Relaxed surfaces of Hf2Zr2O (C2/m)

Miller indices refer to the conventional cell with roughly a = 11.7 Å, b = 3.2 Å, c = 5.6 Å, beta = 118.4°. A slab's termination, or an adsorbate's site, needn't be the most stable one. Unless it was free, the lattice is the bulk crystal's, which may come from another functional.

A (100) slab (12 Hf, 6 O and 12 Zr atoms), relaxed in r2SCAN:
30
Lattice="6.4876 0 0 3.2438 5.633 0 0 0 30.3855" pbc="T T F"
O 6.488 0.012 7.831
Zr 4.84 4.682 8.745
Zr 8.136 4.683 8.745
Hf 6.488 1.783 8.838
Hf 3.245 1.833 8.997
Hf 1.617 0.862 11.28
Hf 4.872 0.862 11.281
Zr 3.244 3.686 11.327
Zr 6.488 3.653 11.295
O 1.616 2.713 12.627
O 4.871 2.715 12.626
Zr 3.245 1.773 13.923
Zr 6.486 1.769 13.926
Hf 4.871 4.548 13.978
Hf 8.103 4.546 13.978
Hf 3.25 3.576 16.407
Hf 6.482 3.575 16.408
Zr 1.624 0.721 16.459
Zr 4.864 0.717 16.463
O 3.249 5.409 17.758
O 6.483 5.408 17.76
Hf 3.238 1.627 19.105
Hf 6.493 1.627 19.106
Zr 8.11 4.437 19.059
Zr 4.865 4.47 19.09
Hf 4.865 0.657 21.388
Hf 1.622 0.707 21.548
Zr 3.218 3.44 21.641
Zr 6.513 3.44 21.641
O 1.622 2.477 22.555

A (100) slab (6 Hf, 3 O and 6 Zr atoms), relaxed in r2SCAN with the first 5 atoms held:
15
Lattice="3.2438 0 0 0 5.633 0 0 0 29.0915" pbc="T T F"
O 1.622 2.926 12.629
Zr 0 3.857 13.923
Hf 1.622 1.085 13.979
Hf 0 2.059 16.407
Zr 1.622 4.919 16.463
O 0 5.527 7.825
Zr 1.622 0.902 8.667
Hf 0 3.825 8.933
Zr 0 1.969 11.302
Hf 1.622 4.787 11.297
O 0 0.241 17.759
Zr 1.622 1.162 19.103
Hf 0 4.003 19.088
Hf 1.622 4.904 21.441
Zr 0 2.236 21.6

A (20-1) slab (6 Hf, 3 O and 6 Zr atoms), relaxed in r2SCAN with the first 5 atoms held:
15
Lattice="3.2438 0 0 1.6219 5.9043 0 0 0 27.5793" pbc="T T F"
Hf 3.244 3.052 12.393
Hf 1.622 5.644 12.751
Zr 1.622 1.586 14.85
O 0 0 15.018
Zr 3.244 4.319 15.186
Hf 3.244 5.825 7.618
Hf 3.244 2.458 7.93
Zr 1.622 4.373 9.923
O 3.244 2.745 10.14
Zr 1.622 1.146 10.368
Hf 3.244 0.262 17.293
Hf 1.622 2.884 17.657
Zr 3.244 4.736 19.567
Zr 3.243 1.633 20.026
O 1.621 3.147 20.021

A (111) slab (12 Hf, 6 O and 12 Zr atoms), relaxed in r2SCAN:
30
Lattice="6.0218 0 0 1.659 6.285 0 0 0 27.8117" pbc="T T F"
O 5.117 1.837 7.575
Zr 1.821 6.125 7.594
Hf 1.028 2.963 7.67
Hf 3.145 0.746 7.998
Zr 4.013 3.84 7.979
Zr 5.342 1.767 10
Hf 6.236 4.866 9.972
O 4.241 3.784 10.207
Hf 2.301 2.648 10.376
Zr 3.159 5.786 10.395
Hf 3.707 0.546 12.51
Zr 4.505 3.715 12.456
O 3.4 5.702 12.667
Hf 1.415 4.6 12.833
Zr 0.632 1.417 12.87
Zr 3.637 5.632 14.941
Hf 2.854 2.449 14.979
O 0.869 1.347 15.144
Hf 4.925 0.217 15.302
Zr 5.786 3.334 15.355
Zr 1.11 1.263 17.417
Hf 1.968 4.4 17.435
O 6.049 3.265 17.605
Hf 4.055 2.183 17.84
Zr 4.949 5.282 17.812
Hf 5.487 0.018 19.814
Zr 6.278 3.209 19.832
Hf 3.241 4.086 20.142
Zr 2.448 0.923 20.218
O 5.174 5.212 20.237

A (001) slab (12 Hf, 6 O and 12 Zr atoms), relaxed in r2SCAN:
30
Lattice="6.0218 0 0 -1.7473 6.2478 0 0 0 29.9444" pbc="T T F"
O 0.169 0.027 7.863
Hf 1.961 0.616 8.601
Hf 1.099 3.652 8.784
Zr 5.014 1.367 8.937
Zr 4.121 4.531 8.959
Zr 2.759 2.466 11.041
Zr 1.914 5.582 10.953
Hf 0.633 0.179 11.497
Hf -0.257 3.293 11.512
O 2.584 0.711 12.528
O 1.707 3.86 12.537
Hf 4.531 1.257 13.445
Hf 3.66 4.401 13.449
Zr 1.445 2.085 13.971
Zr 0.57 5.215 13.962
Zr 0.132 0.034 15.983
Zr -0.742 3.164 15.974
Hf 3.064 0.848 16.495
Hf 2.194 3.992 16.5
O 5.017 1.389 17.408
O 4.14 4.538 17.416
Hf 0.96 1.956 18.433
Hf 0.069 5.07 18.447
Zr 3.966 2.783 18.903
Zr 3.063 5.915 18.992
Zr 2.603 0.718 20.985
Zr 1.711 3.882 21.008
Hf -0.397 1.597 21.161
Hf -1.258 4.633 21.343
O 0.533 5.222 22.081
